Relaxed structures from a DFT study of an O vacancy near the interface of Al2O3 on Al0.25Ga0.75N(0001)

They can include metastable forms and reference structures, such as a clean host or a free molecule. Learned potentials proposed many of the starting structures, and made any amorphous part.

A periodic cell (Al71Ga56H4N75O78, charge +1, net moment 1 μB), relaxed in r2SCAN:
284
Lattice="11.4785 0 0 -0.4415 11.47 0 -0.3357 -0.4538 23.5157" pbc="T T T"
N 3.516 0.9 0.048
N 5.599 3.186 0.048
N 2.542 4.002 0.14
N 7.867 5.504 0.074
N 6.914 8.595 0.144
N 0.367 1.689 0.221
N 8.733 2.395 0.159
N 10.966 4.768 0.171
N 4.713 6.3 0.208
N 3.916 9.323 0.203
N 0.82 10.137 0.171
N 6.541 0.161 0.297
N 1.725 7.084 0.271
N 10.05 7.876 0.294
N 9.139 10.915 0.293
Ga 7.373 3.724 0.714
Al 5.198 1.466 0.752
Ga 2.188 2.187 0.758
Ga 10.482 2.998 0.787
Ga 4.333 4.471 0.785
Ga 1.23 5.257 0.834
Ga 9.604 6.023 0.809
Ga 6.545 6.773 0.781
Al 3.472 7.574 0.841
Al 5.65 9.83 0.822
Ga 2.6 10.643 0.816
Al 8.293 0.705 0.865
Ga 0.353 8.354 0.871
Ga 8.668 9.091 0.877
Ga 10.946 11.37 0.864
N 8.243 0.675 2.743
N 5.181 1.397 2.679
N 2.16 2.168 2.721
N 10.517 2.965 2.729
N 7.405 3.729 2.693
N 4.322 4.491 2.732
N 6.525 6.801 2.727
N 3.395 7.562 2.725
N 5.654 9.888 2.714
N 1.247 5.305 2.776
N 9.618 6.024 2.76
N 0.395 8.309 2.803
N 8.722 9.093 2.796
N 2.567 10.673 2.752
N 10.945 11.379 2.784
Al 6.506 0.174 3.331
Ga 5.646 3.198 3.331
Al 3.455 0.938 3.358
Ga 0.371 1.704 3.382
Ga 8.736 2.466 3.359
Ga 2.555 3.978 3.359
Ga 10.951 4.75 3.385
Ga 7.839 5.509 3.357
Ga 4.753 6.287 3.352
Al 1.685 7.047 3.384
Ga 10.067 7.814 3.385
Ga 6.951 8.584 3.394
Ga 3.878 9.357 3.359
Ga 0.813 10.116 3.408
Ga 9.157 10.887 3.4
N 6.525 0.169 5.231
N 3.414 0.895 5.268
N 0.32 1.722 5.332
N 8.785 2.47 5.314
N 5.649 3.212 5.284
N 2.551 3.975 5.307
N 10.93 4.704 5.344
N 7.814 5.544 5.31
N 4.797 6.313 5.309
N 1.67 7.034 5.278
N 10.037 7.84 5.334
N 6.99 8.56 5.346
N 3.847 9.379 5.304
N 0.833 10.124 5.349
N 9.172 10.835 5.348
Ga 8.284 0.676 5.921
Ga 5.189 1.425 5.902
Al 10.504 2.957 5.945
Ga 7.42 3.731 5.912
Ga 4.325 4.506 5.894
Ga 1.226 5.254 5.949
Ga 9.61 6.025 5.914
Al 6.53 6.806 5.901
Ga 3.431 7.576 5.922
Ga 0.354 8.323 5.935
Al 8.733 9.083 5.924
Ga 5.636 9.863 5.915
Al 2.561 10.626 5.925
Ga -0.086 -0.087 5.956
Ga 2.108 2.192 5.953
N 4.274 4.492 7.84
N 6.53 6.805 7.792
N 8.752 9.096 7.821
N 2.58 10.595 7.826
N -0.05 -0.057 7.917
N 8.285 0.702 7.88
N 5.176 1.441 7.855
N 2.071 2.225 7.936
N 10.497 2.9 7.858
N 7.442 3.695 7.869
N 1.256 5.221 7.928
N 9.623 6.009 7.86
N 3.431 7.616 7.878
N 0.358 8.309 7.887
N 5.585 9.869 7.868
Ga 5.633 3.233 8.435
Ga 7.841 5.52 8.441
Ga 4.756 6.296 8.412
Ga 6.963 8.613 8.427
Ga 6.51 0.182 8.501
Ga 3.415 0.908 8.491
Al 0.335 1.687 8.518
Al 8.747 2.442 8.452
Al 2.575 3.973 8.479
Ga 10.916 4.715 8.489
Ga 1.68 7.041 8.516
Ga 10.065 7.794 8.481
Al 3.86 9.364 8.477
Ga 0.819 10.089 8.521
Ga 9.196 10.886 8.475
N 8.77 2.456 10.345
N 4.761 6.275 10.34
N 5.607 3.268 10.383
N 2.648 3.983 10.406
N 7.811 5.533 10.395
N 10.069 7.766 10.436
N 6.94 8.687 10.37
N 3.858 9.389 10.388
N 9.217 10.888 10.425
N 6.471 0.185 10.475
N 3.399 0.867 10.467
N 0.309 1.685 10.475
N 10.875 4.686 10.475
N 1.686 7.006 10.514
N 0.864 10.04 10.495
Ga 7.41 3.717 10.896
Ga 1.22 5.184 10.925
Ga 6.501 6.854 10.922
Ga 8.753 9.111 10.942
Ga 5.146 1.503 11.018
Ga 2.114 2.199 10.978
Al 10.451 2.92 11.006
Al 4.381 4.561 10.98
Ga 3.485 7.574 11
Al 5.598 9.889 10.988
Ga -0.053 -0.18 11.125
Ga 8.286 0.672 11.059
Ga 9.544 6.013 11.096
Ga 0.343 8.255 11.133
Al 2.565 10.589 11.106
H 8.321 0.685 12.599
O 6.555 7.303 12.708
O 5.329 9.849 12.739
O 7.364 3.427 12.758
O 4.715 4.758 12.751
O 1.058 4.936 12.8
O 3.805 7.412 12.837
O 9.05 8.99 12.786
O 4.8 2.022 12.858
O 1.957 2.318 12.922
O 10.426 2.939 12.862
O -0.241 10.741 12.941
O 2.608 10.799 12.922
O 8.981 6.157 12.95
O 0.201 7.881 13.077
Al 0.612 3.332 13.533
Al 8.098 7.706 13.482
Al 5.707 3.425 13.596
Al 8.781 2.898 13.735
Al 5.272 8.224 13.681
Al 0.816 6.379 13.81
Al 4.184 10.681 13.83
Al 3.942 5.961 13.868
Al 10.564 9.266 13.858
Al 3.387 2.14 13.971
Al 1.585 -0.27 14.126
O 8.657 1.363 14.64
Al 9.316 5.759 14.634
O 6.901 8.562 14.713
O 5.489 0.404 14.829
O 4.146 3.554 14.839
O 2.34 6.137 14.775
O 0.385 0.861 14.927
O -0.399 5.589 14.854
O 5.144 6.679 14.926
O 4.207 9.256 14.884
O 3.03 0.736 15.037
O 9.057 4.047 15.037
O 9.476 7.604 14.972
O 9.395 10.222 15.028
O 6.685 2.991 15.099
O 0.704 9.737 15.107
Al 10.127 0.467 15.181
O 0.943 3.309 15.277
Al 6.981 1.159 15.43
Al 7.867 9.671 15.73
O 7.69 5.951 15.783
Al 6.462 7.278 16.045
Al 7.505 4.189 16.208
Al 0.098 4.552 16.206
Al 4.44 0.752 16.369
O 7.212 11.121 16.361
Al 0.592 1.827 16.497
Al 4.382 3.855 16.585
Al 2.306 6.343 16.556
Al 3.93 9.016 16.575
O 2.36 8.111 16.747
O 10.341 1.186 16.754
Al 9.403 7.687 16.759
Al 0.895 9.222 16.754
O 6.084 1.381 17.044
O 7.822 8.397 16.977
O 3.788 2.286 17.143
O 0.67 5.938 17.13
O 5.195 7.915 17.23
O 10.658 8.88 17.198
O 5.967 4.404 17.265
O 3.287 5.09 17.29
O 3.886 10.65 17.307
O -0.16 3.334 17.454
O 8.631 3.757 17.587
Al 7.117 0.337 17.923
O 1.496 1.254 17.925
Al 9.665 2.341 17.873
O 9.682 6.477 17.988
O 1.436 9.813 18.397
O 8.479 1.133 18.603
Al 9.031 5.027 18.771
Al -0.01 6.352 18.817
Al 3.351 2.254 18.852
Al 10.394 9.376 18.917
Al 5.004 7.591 18.982
Al 1.564 -0.031 19.143
Al 5.888 4.54 19.095
O 5.904 10.7 19.066
O 2.12 3.551 19.193
O 1.858 6.521 19.23
O 8.734 10.016 19.162
Al 4.075 10.561 19.24
Al 3.009 5.154 19.279
O 4.687 5.902 19.309
O 3.66 8.74 19.271
O -0.598 11.011 19.291
O 10.543 2.076 19.429
Al 0.316 3.31 19.353
O 10.724 4.794 19.412
O 3.398 0.535 19.455
O 4.787 3.207 19.54
O -0.064 8.028 19.467
Al 1.819 8.307 19.488
Al 9.82 0.429 19.571
O 7.518 5.028 19.654
Al 7.145 9.59 19.663
O 6.484 8.014 19.761
O 1.595 -0.237 21.091
O 6.726 2.004 21.21
O 0.555 3.455 21.224
O 3.056 5.008 21.175
O 3.945 10.518 21.183
O 9.291 0.527 21.279
O 1.863 8.65 21.269
O 3.438 2.211 21.439
O 7.32 9.645 21.434
Al 5.252 2.862 21.507
O 8.971 3.752 21.467
O 5.795 4.682 21.454
O 10.785 6.167 21.511
O 4.776 7.562 21.537
O 10.188 9.213 21.528
Al 3.213 0.408 21.622
Al 7.612 5.043 21.603
O 8.047 6.857 21.553
Al 6.635 7.992 21.727
Al 8.34 2.04 21.792
Al 2.239 3.54 21.789
Al 10.637 4.45 21.792
Al 3.571 8.896 21.848
Al 0.498 9.711 21.834
Al 4.463 5.811 21.871
Al 9.72 7.411 21.963
Al 8.82 10.371 21.993
H 0.024 1.22 22.715
H 6.23 -0.293 22.787
H 1.291 6.624 22.768

A periodic cell (Al71Ga56H4N75O78), relaxed in r2SCAN:
284
Lattice="11.4785 0 0 -0.4415 11.47 0 -0.3357 -0.4538 23.5157" pbc="T T T"
N 3.49 0.891 0.018
N 5.574 3.182 0.044
N 2.527 4.005 0.123
N 10.946 4.8 0.104
N 7.837 5.498 0.07
N 0.802 10.098 0.068
N 0.353 1.688 0.197
N 8.717 2.403 0.158
N 4.705 6.296 0.207
N 6.916 8.599 0.186
N 6.533 0.169 0.319
N 1.731 7.087 0.277
N 10.035 7.85 0.311
N 3.947 9.334 0.257
N 9.108 10.929 0.337
Al 5.172 1.464 0.73
Ga 2.178 2.185 0.723
Ga 10.472 3.015 0.746
Ga 7.344 3.724 0.692
Ga 4.319 4.469 0.769
Ga 1.214 5.26 0.799
Ga 9.569 6.007 0.799
Ga 6.535 6.768 0.78
Al 3.481 7.579 0.846
Ga 0.347 8.356 0.845
Ga 2.564 10.629 0.763
Ga 10.953 11.345 0.807
Al 8.278 0.725 0.886
Ga 8.665 9.095 0.896
Al 5.663 9.842 0.862
N 5.167 1.397 2.675
N 2.149 2.173 2.699
N 10.511 2.974 2.702
N 7.393 3.73 2.691
N 4.311 4.495 2.729
N 6.518 6.803 2.736
N 3.392 7.564 2.734
N 5.657 9.897 2.749
N 2.549 10.673 2.724
N 8.234 0.688 2.764
N 1.234 5.308 2.755
N 9.608 6.018 2.758
N 0.388 8.31 2.789
N 8.721 9.094 2.814
N 10.945 11.376 2.751
Al 6.498 0.188 3.342
Al 3.439 0.937 3.336
Ga 5.633 3.198 3.32
Ga 2.542 3.981 3.34
Ga 3.865 9.368 3.347
Ga 0.361 1.703 3.351
Ga 8.731 2.48 3.353
Ga 10.945 4.751 3.375
Ga 7.829 5.507 3.354
Ga 4.747 6.288 3.351
Al 1.677 7.049 3.372
Ga 10.065 7.81 3.378
Ga 6.948 8.584 3.404
Ga 0.804 10.118 3.393
Ga 9.159 10.895 3.39
N 6.519 0.182 5.242
N 3.403 0.9 5.254
N 0.311 1.725 5.312
N 8.783 2.479 5.313
N 5.643 3.217 5.28
N 2.541 3.98 5.295
N 10.926 4.709 5.338
N 7.81 5.548 5.31
N 4.793 6.318 5.31
N 1.663 7.039 5.272
N 10.033 7.841 5.332
N 3.838 9.39 5.3
N 0.824 10.129 5.342
N 9.171 10.842 5.344
N 6.988 8.565 5.356
Ga 8.284 0.683 5.923
Ga 5.174 1.433 5.901
Ga 2.097 2.195 5.942
Al 10.504 2.961 5.945
Ga 7.415 3.736 5.914
Ga 4.318 4.51 5.887
Ga 1.221 5.258 5.946
Ga 9.605 6.029 5.917
Al 6.529 6.809 5.906
Ga 3.427 7.584 5.913
Ga 0.346 8.33 5.934
Al 8.734 9.089 5.928
Ga 5.632 9.871 5.913
Al 2.55 10.635 5.923
Ga 11.388 -0.079 5.957
N 4.272 4.498 7.83
N 6.536 6.811 7.795
N 8.756 9.101 7.825
N 2.569 10.61 7.825
N -0.056 -0.048 7.918
N 8.288 0.708 7.884
N 5.162 1.448 7.853
N 2.06 2.231 7.922
N 10.501 2.907 7.857
N 7.442 3.702 7.869
N 1.254 5.228 7.925
N 9.62 6.015 7.861
N 3.434 7.627 7.867
N 0.35 8.318 7.884
N 5.587 9.878 7.863
Ga 5.631 3.238 8.435
Ga 4.761 6.302 8.41
Ga 6.965 8.621 8.438
Ga 6.505 0.195 8.499
Ga 3.397 0.924 8.508
Al 0.333 1.691 8.539
Al 8.752 2.451 8.46
Al 2.575 3.972 8.476
Ga 10.91 4.722 8.501
Ga 7.842 5.526 8.463
Ga 1.681 7.055 8.504
Ga 10.06 7.796 8.502
Al 3.858 9.381 8.47
Ga 0.81 10.098 8.534
Ga 9.197 10.887 8.498
N 8.781 2.469 10.345
N 4.772 6.282 10.331
N 5.608 3.272 10.374
N 2.658 3.983 10.388
N 7.814 5.538 10.413
N 6.943 8.7 10.374
N 3.86 9.418 10.368
N 9.218 10.886 10.447
N 6.465 0.208 10.463
N 3.371 0.892 10.481
N 0.307 1.685 10.491
N 10.88 4.698 10.475
N 1.698 7.032 10.48
N 10.066 7.762 10.451
N 0.854 10.047 10.502
Ga 7.41 3.717 10.914
Ga 1.239 5.202 10.887
Ga 5.128 1.516 11.025
Al 10.462 2.932 11.043
Al 4.389 4.565 10.979
Ga 6.507 6.867 10.957
Ga 3.5 7.601 10.971
Ga 8.752 9.11 10.998
Al 5.601 9.91 10.988
Ga 8.284 0.688 11.063
Ga 2.088 2.232 11.063
Ga 0.344 8.258 11.142
Al 2.557 10.601 11.112
Ga -0.055 -0.18 11.182
Ga 9.544 6.011 11.161
H 8.316 0.698 12.597
O 7.345 3.366 12.749
O 4.755 4.766 12.74
O 1.166 4.992 12.717
O 6.606 7.345 12.725
O 5.35 9.909 12.731
O 4.74 2.023 12.848
O 3.888 7.483 12.774
O 9.077 8.964 12.824
O 10.412 2.972 12.87
O 2.6 10.783 12.911
O 1.875 2.426 12.986
O 9.004 6.109 12.994
O 0.239 7.876 13.048
O -0.237 10.731 12.99
Al 5.697 3.387 13.619
Al 8.164 7.649 13.552
Al 8.767 2.841 13.745
Al 0.518 3.565 13.667
Al 5.332 8.293 13.696
Al 4.003 6.032 13.791
Al 0.841 6.372 13.786
Al 4.18 10.736 13.831
Al 10.588 9.198 13.94
Al 3.323 2.171 13.984
Al 1.153 11.158 14.188
O 8.697 1.276 14.627
O -0.368 5.336 14.584
O 2.421 6.171 14.635
O 5.553 0.402 14.819
O 4.147 3.549 14.833
Al 9.333 5.689 14.764
O 6.979 8.556 14.762
O 5.112 6.769 14.917
O 4.259 9.307 14.867
O 3.104 0.696 14.998
O 9.612 7.583 14.979
O 0.451 0.805 15.057
O 6.688 2.91 15.082
O 9.029 3.947 15.051
O 0.751 9.648 15.122
O 9.486 10.188 15.124
Al 10.18 0.444 15.257
Al 7.051 1.087 15.441
O 0.874 3.359 15.401
O 7.539 5.849 15.522
Al 8.008 9.549 15.853
Al 6.516 7.226 16.012
Al 7.495 4.134 16.175
Al -0.101 4.75 16.327
Al 4.518 0.763 16.357
Al 2.374 6.366 16.402
O 7.272 11.013 16.418
Al 0.568 1.936 16.551
Al 4.345 3.877 16.576
Al 4.047 9.041 16.56
O 2.535 8.111 16.725
O 10.326 1.285 16.777
O 0.743 6.183 16.807
Al 1.002 9.101 16.77
O 9.758 5.695 16.859
Al 9.659 7.471 16.865
O 6.156 1.347 17.041
O 8.008 8.17 16.991
O 3.821 2.28 17.125
O 5.927 4.432 17.22
O 5.324 7.951 17.223
O 3.261 5.124 17.281
O 10.807 8.763 17.311
O 3.961 10.67 17.3
O -0.199 3.426 17.552
O 8.483 3.681 17.652
Al 7.163 0.297 17.941
Al 9.618 2.378 17.946
O 1.525 1.34 17.992
O 1.562 9.811 18.355
Al 9.063 5.188 18.562
O 8.489 1.115 18.653
Al 3.272 2.245 18.808
Al 5.065 7.585 18.946
Al 5.873 4.544 19.045
Al 10.307 9.272 18.973
Al 1.539 -0.071 19.098
O 5.908 10.706 19.094
O 2.107 3.604 19.204
Al 2.902 5.243 19.244
O 8.69 10.044 19.21
Al 4.091 10.575 19.223
O -0.623 10.969 19.168
Al 0.284 3.362 19.34
O 4.637 5.922 19.299
O 1.658 6.576 19.338
O 3.74 8.737 19.26
O 3.403 0.532 19.466
O 10.556 2.071 19.479
O 4.789 3.184 19.526
O 10.617 4.822 19.528
Al 1.939 8.368 19.531
Al 9.843 0.409 19.577
O 7.511 5.095 19.578
Al -0.258 6.606 19.665
Al 7.12 9.601 19.722
O 6.496 8.012 19.804
O 0.117 8.472 19.967
O 1.586 -0.337 21.019
O 6.702 1.984 21.225
O 0.545 3.514 21.22
O 3.026 5.051 21.173
O 3.983 10.535 21.194
O 9.288 0.536 21.299
O 3.399 2.209 21.429
Al 5.219 2.852 21.42
O 5.775 4.676 21.428
O 2.049 8.588 21.351
O 8.92 3.764 21.478
Al 7.575 5.042 21.518
O 10.83 6.295 21.463
O 7.235 9.675 21.494
Al 3.181 0.382 21.556
O 8.004 6.836 21.607
O 4.817 7.56 21.594
O 10.019 9.216 21.637
Al 0.473 9.526 21.636
Al 10.586 4.469 21.692
Al 8.32 2.041 21.778
Al 2.233 3.561 21.757
Al 6.618 7.992 21.756
Al 4.455 5.815 21.855
Al 3.668 8.925 21.908
Al 9.623 7.464 21.99
Al 8.74 10.403 22.036
H 0.013 1.213 22.691
H 6.226 -0.3 22.808
H 1.357 6.653 22.771

A periodic cell (Al71Ga56H4N75O78, charge +1, net moment 1 μB), relaxed in r2SCAN:
284
Lattice="11.4785 0 0 -0.4415 11.47 0 -0.3357 -0.4538 23.5157" pbc="T T T"
N 3.505 0.897 0.03
N 5.59 3.187 0.038
N 2.535 4.003 0.129
N 10.961 4.795 0.142
N 7.858 5.504 0.066
N 0.822 10.126 0.129
N 0.363 1.693 0.211
N 8.729 2.401 0.156
N 4.719 6.298 0.208
N 6.929 8.594 0.169
N 3.942 9.332 0.236
N 6.543 0.167 0.307
N 1.741 7.089 0.281
N 10.062 7.857 0.291
N 9.132 10.923 0.327
Al 5.189 1.468 0.735
Ga 2.188 2.186 0.742
Ga 7.359 3.728 0.696
Ga 10.478 3.008 0.77
Ga 4.33 4.47 0.773
Ga 1.234 5.261 0.822
Ga 9.583 6.019 0.811
Ga 6.547 6.769 0.783
Al 3.492 7.579 0.849
Al 5.668 9.837 0.844
Ga 2.594 10.64 0.796
Ga 10.957 11.362 0.845
Al 8.29 0.717 0.878
Ga 0.363 8.36 0.863
Ga 8.679 9.09 0.887
N 5.176 1.4 2.674
N 2.156 2.174 2.711
N 10.517 2.974 2.716
N 7.402 3.733 2.688
N 4.318 4.495 2.728
N 6.526 6.803 2.733
N 3.4 7.566 2.733
N 5.662 9.895 2.733
N 2.563 10.676 2.742
N 8.243 0.685 2.755
N 1.244 5.31 2.767
N 9.616 6.025 2.761
N 0.396 8.313 2.798
N 8.729 9.094 2.804
N 10.95 11.381 2.773
Al 6.505 0.186 3.337
Al 3.45 0.941 3.349
Ga 5.642 3.2 3.324
Ga 0.369 1.708 3.37
Ga 8.735 2.477 3.356
Ga 2.552 3.981 3.351
Ga 10.951 4.754 3.383
Ga 7.836 5.509 3.357
Ga 4.754 6.288 3.353
Al 1.686 7.051 3.381
Ga 10.071 7.815 3.387
Ga 6.955 8.585 3.399
Ga 3.878 9.366 3.356
Ga 0.813 10.121 3.405
Ga 9.161 10.893 3.396
N 6.521 0.181 5.237
N 3.408 0.902 5.262
N 0.316 1.728 5.323
N 8.784 2.479 5.313
N 5.646 3.219 5.28
N 2.545 3.981 5.302
N 10.928 4.711 5.341
N 7.812 5.549 5.31
N 4.795 6.318 5.309
N 1.666 7.04 5.276
N 10.036 7.845 5.335
N 6.99 8.567 5.35
N 3.842 9.389 5.303
N 0.829 10.131 5.348
N 9.172 10.842 5.346
Ga 8.284 0.684 5.921
Ga 5.181 1.433 5.902
Al 10.504 2.963 5.947
Ga 7.416 3.737 5.913
Ga 4.321 4.511 5.892
Ga 1.224 5.259 5.95
Ga 9.607 6.031 5.916
Al 6.529 6.811 5.903
Ga 3.429 7.583 5.918
Ga 0.35 8.331 5.937
Al 8.733 9.091 5.927
Ga 5.635 9.872 5.913
Al 2.555 10.636 5.926
Ga 11.39 -0.078 5.958
Ga 2.102 2.197 5.951
N 4.269 4.498 7.836
N 6.528 6.813 7.79
N 8.75 9.104 7.823
N 2.569 10.609 7.826
N -0.056 -0.047 7.918
N 8.284 0.711 7.88
N 5.165 1.449 7.854
N 2.062 2.232 7.931
N 10.497 2.908 7.859
N 7.438 3.703 7.867
N 1.251 5.228 7.927
N 9.617 6.017 7.859
N 3.428 7.624 7.872
N 0.351 8.318 7.886
N 5.583 9.879 7.861
Ga 5.629 3.24 8.436
Ga 7.835 5.528 8.449
Ga 4.755 6.303 8.41
Ga 6.958 8.622 8.431
Ga 6.505 0.192 8.498
Ga 3.402 0.922 8.503
Al 0.331 1.693 8.534
Al 8.747 2.452 8.457
Al 2.571 3.977 8.482
Ga 10.907 4.723 8.495
Ga 1.676 7.051 8.509
Ga 10.058 7.801 8.489
Al 3.855 9.378 8.47
Ga 0.809 10.099 8.529
Ga 9.193 10.893 8.488
N 8.772 2.47 10.345
N 4.758 6.282 10.332
N 5.603 3.275 10.378
N 2.644 3.988 10.403
N 7.8 5.543 10.397
N 10.059 7.773 10.437
N 6.932 8.701 10.368
N 3.85 9.41 10.37
N 9.212 10.897 10.435
N 6.464 0.201 10.463
N 3.378 0.886 10.477
N 0.306 1.689 10.491
N 10.867 4.699 10.471
N 1.682 7.021 10.494
N 0.848 10.049 10.499
Ga 7.407 3.724 10.906
Ga 1.218 5.195 10.911
Ga 6.493 6.869 10.94
Ga 5.135 1.512 11.017
Ga 2.097 2.221 11.035
Al 10.452 2.933 11.032
Al 4.38 4.567 10.982
Ga 3.484 7.595 10.974
Ga 8.742 9.119 10.964
Al 5.589 9.908 10.991
Ga 8.278 0.689 11.062
Ga 9.532 6.021 11.118
Ga 0.334 8.261 11.132
Al 2.552 10.598 11.107
Ga -0.063 -0.177 11.164
H 8.307 0.706 12.599
O 4.727 4.763 12.748
O 6.555 7.347 12.713
O 5.311 9.903 12.733
O 4.776 2.012 12.846
O 7.359 3.402 12.751
O 1.077 4.959 12.757
O 3.829 7.466 12.788
O 9.038 8.995 12.795
O 10.416 2.958 12.869
O 8.97 6.143 12.942
O 2.578 10.787 12.907
O 1.917 2.385 12.977
O 0.212 7.887 13.043
O -0.257 10.738 12.98
Al 8.108 7.691 13.511
Al 0.561 3.441 13.625
Al 5.706 3.401 13.608
Al 5.275 8.287 13.688
Al 8.772 2.86 13.751
Al 3.96 6.018 13.809
Al 0.815 6.38 13.79
Al 4.155 10.739 13.842
Al 10.552 9.222 13.892
Al 3.369 2.139 13.976
Al 1.143 11.156 14.171
O 8.702 1.304 14.639
O -0.413 5.552 14.727
Al 9.29 5.724 14.662
O 2.376 6.154 14.678
O 6.923 8.573 14.745
O 5.552 0.397 14.827
O 4.163 3.528 14.835
O 5.084 6.759 14.915
O 9.502 7.62 14.926
O 4.206 9.3 14.871
O 3.111 0.674 14.995
O 0.447 0.84 15.012
O 9.063 3.995 15.047
O 6.711 2.927 15.073
O 0.718 9.666 15.13
O 9.456 10.195 15.1
Al 10.18 0.446 15.232
Al 7.045 1.105 15.441
O 0.795 3.394 15.374
O 7.541 5.87 15.516
Al 7.953 9.582 15.811
Al 6.475 7.234 15.998
Al 7.506 4.152 16.164
Al 4.514 0.747 16.362
Al -0.158 4.771 16.352
O 7.257 11.042 16.409
Al 0.555 1.944 16.53
Al 2.34 6.314 16.457
Al 4.377 3.858 16.577
Al 3.998 9.021 16.563
Al 9.552 7.521 16.735
O 2.478 8.082 16.748
O 10.343 1.226 16.781
Al 0.959 9.096 16.764
O 6.145 1.359 17.047
O 9.708 5.797 17.032
O 0.766 6.061 17.036
O 7.947 8.219 16.982
O 3.818 2.269 17.118
O 5.958 4.427 17.221
O 5.284 7.942 17.222
O 3.311 5.105 17.295
O 10.747 8.713 17.282
O 3.948 10.655 17.309
O -0.24 3.399 17.536
O 8.492 3.637 17.622
Al 7.152 0.305 17.941
Al 9.629 2.336 17.925
O 1.515 1.346 17.972
O 1.514 9.811 18.352
Al 9.042 5.089 18.574
O 8.495 1.095 18.654
Al 3.274 2.243 18.797
Al 10.34 9.312 18.932
Al 5.893 4.542 19.047
Al 5.057 7.59 18.953
Al 1.556 -0.048 19.094
O 5.916 10.701 19.096
O 2.105 3.588 19.197
O 8.718 10.025 19.197
Al 4.096 10.574 19.228
O -0.602 10.978 19.195
Al 0.288 3.353 19.322
Al 2.986 5.184 19.258
O 4.683 5.918 19.308
O 3.721 8.74 19.27
O 1.787 6.535 19.431
O 3.396 0.529 19.451
O 10.55 2.075 19.48
O 4.775 3.208 19.517
O 10.64 4.857 19.468
Al 1.918 8.361 19.501
Al 9.85 0.41 19.586
O 7.537 5.072 19.582
Al -0.043 6.475 19.717
Al 7.141 9.596 19.709
O 6.5 8.012 19.797
O 0.053 8.277 19.765
O 1.581 -0.279 21.046
O 6.72 2.005 21.207
O 0.554 3.529 21.208
O 3.079 5.003 21.184
O 3.972 10.535 21.188
O 9.305 0.529 21.302
O 1.971 8.647 21.317
O 3.42 2.204 21.431
Al 5.234 2.863 21.437
O 5.807 4.683 21.429
O 8.954 3.764 21.478
Al 7.604 5.043 21.539
O 10.88 6.252 21.467
O 7.296 9.654 21.479
Al 3.196 0.396 21.579
O 8.053 6.842 21.581
O 4.808 7.564 21.58
O 10.124 9.229 21.606
Al 6.638 7.987 21.746
Al 8.334 2.038 21.781
Al 2.245 3.546 21.769
Al 10.609 4.442 21.768
Al 0.5 9.638 21.753
Al 4.479 5.812 21.862
Al 3.635 8.919 21.884
Al 9.684 7.458 21.969
Al 8.791 10.391 22.029
H 0.019 1.213 22.706
H 6.233 -0.296 22.797
H 1.355 6.646 22.776
